Relaxed structures from a DFT study of Ni substituting for Ru at the Σ5 (310)[001] symmetric tilt grain boundary in CsCl-type RuAl

They can include metastable forms and reference structures, such as a clean host or a free molecule. Learned potentials proposed many of the starting structures, and made any amorphous part.

A periodic cell (Al78NiRu77), relaxed in r2SCAN with the first 24 atoms held:
156
Lattice="8.9491 0 0 0 9.4332 0 0 0 25.0331" pbc="T T T"
Ru 1.492 8.683 0.612
Ru 4.475 8.683 0.612
Ru 7.458 8.683 0.612
Al 0 4.099 0.861
Al 2.983 4.099 0.861
Al 5.966 4.099 0.861
Ru 1.492 5.923 1.692
Ru 4.475 5.923 1.692
Ru 7.458 5.923 1.692
Al 0 0.98 1.961
Al 2.983 0.98 1.961
Al 5.966 0.98 1.961
Al 0 8.631 23.527
Al 2.983 8.631 23.527
Al 5.966 8.631 23.527
Ru 1.492 3.82 23.87
Ru 4.475 3.82 23.87
Ru 7.458 3.82 23.87
Al 0 1.786 24.472
Al 2.983 1.786 24.472
Al 5.966 1.786 24.472
Ru 0 6.539 24.729
Ru 2.983 6.539 24.729
Ru 5.966 6.539 24.729
Ru 1.492 2.957 2.544
Ru 4.474 2.957 2.542
Ru 7.458 2.957 2.542
Al 0 7.749 2.632
Al 2.983 7.749 2.632
Al 5.966 7.749 2.631
Al 0 4.803 3.623
Al 2.983 4.803 3.623
Al 5.967 4.803 3.622
Ru 1.492 0.099 3.686
Ru 4.475 0.099 3.686
Ru 7.458 0.099 3.686
Al 0 2.024 4.54
Al 2.984 2.024 4.54
Al 5.967 2.023 4.54
Ru 1.491 6.711 4.484
Ru 4.475 6.712 4.484
Ru 7.458 6.712 4.484
Ru 1.492 3.862 5.49
Ru 4.477 3.862 5.489
Ru 7.457 3.862 5.49
Al 2.985 8.544 5.547
Al 5.967 8.545 5.548
Al 8.948 8.545 5.547
Ru 1.493 1.028 6.434
Ru 4.476 1.028 6.434
Ru 7.459 1.028 6.434
Al 2.987 5.787 6.364
Al 5.967 5.79 6.363
Al 8.947 5.787 6.364
Al 2.987 2.87 7.392
Al 5.968 2.862 7.399
Al 8.948 2.87 7.392
Ru 1.493 7.612 7.403
Ru 4.477 7.615 7.41
Ru 7.458 7.615 7.41
Ru 1.494 4.812 8.226
Ru 4.481 4.808 8.228
Ru 7.456 4.808 8.228
Al 0.001 0.101 8.311
Al 2.986 0.101 8.311
Al 5.968 0.101 8.314
Al 3 6.587 9.285
Al 5.968 6.601 9.294
Al 8.935 6.587 9.286
Ru 1.494 1.962 9.367
Ru 4.468 1.958 9.372
Ru 7.469 1.957 9.372
Al 0.008 3.928 9.986
Al 2.98 3.928 9.986
Al 5.969 3.913 9.985
Ru 1.494 8.433 10.176
Ru 4.471 8.476 10.2
Ru 7.466 8.475 10.2
Al 5.969 0.795 11.044
Al 0.058 0.779 11.069
Al 2.931 0.78 11.07
Ru 1.494 5.591 11.334
Ru 4.48 5.556 11.331
Ru 7.456 5.556 11.332
Al 3.014 7.586 11.942
Al 5.968 7.609 11.947
Al 8.923 7.586 11.942
Ru 0.031 2.932 12.194
Ru 2.954 2.933 12.194
Ru 5.964 2.921 12.195
Ru 4.442 0.753 13.148
Ru 7.496 0.753 13.147
Ni 1.494 0.922 13.262
Al 2.994 5.343 13.381
Al 5.967 5.341 13.389
Al 8.943 5.343 13.38
Ru 1.493 3.543 14.217
Ru 4.473 3.519 14.21
Ru 7.462 3.519 14.209
Al 0.013 8.493 14.455
Al 2.975 8.492 14.455
Al 5.968 8.472 14.467
Ru 1.494 6.515 15.027
Ru 4.475 6.5 15.065
Ru 7.462 6.5 15.063
Al 3 1.718 15.183
Al 5.968 1.696 15.152
Al 8.935 1.719 15.183
Al 2.989 4.644 16.137
Al 5.968 4.647 16.131
Al 8.947 4.644 16.136
Ru 4.473 9.342 16.198
Ru 7.463 9.342 16.198
Ru 1.494 9.359 16.199
Ru 1.494 2.735 17.008
Ru 4.486 2.738 17.015
Ru 7.451 2.738 17.015
Al 0.004 7.417 17.044
Al 2.982 7.418 17.044
Al 5.968 7.418 17.053
Ru 1.493 5.577 18.002
Ru 4.476 5.575 18.006
Ru 7.46 5.575 18.006
Al 2.99 0.898 18.065
Al 5.968 0.888 18.061
Al 8.945 0.898 18.064
Al 0.002 3.652 18.889
Al 2.983 3.652 18.889
Al 5.967 3.656 18.896
Ru 1.492 8.401 18.942
Ru 4.473 8.402 18.945
Ru 7.46 8.401 18.945
Ru 1.492 1.816 19.927
Ru 4.476 1.818 19.927
Ru 7.457 1.818 19.927
Al 0.001 6.551 19.907
Al 2.983 6.551 19.907
Al 5.967 6.551 19.908
Ru 1.492 4.616 20.759
Ru 4.473 4.616 20.761
Ru 7.459 4.616 20.761
Al 0.001 9.326 20.816
Al 2.983 9.325 20.816
Al 5.966 9.325 20.816
Al 0.001 2.83 21.817
Al 2.983 2.83 21.817
Al 5.966 2.832 21.818
Ru 1.492 7.455 21.863
Ru 4.474 7.454 21.867
Ru 7.458 7.454 21.867
Al 0.001 5.492 22.531
Al 2.982 5.492 22.532
Al 5.966 5.492 22.532
Ru 1.492 0.955 22.699
Ru 4.475 0.955 22.699
Ru 7.458 0.955 22.699
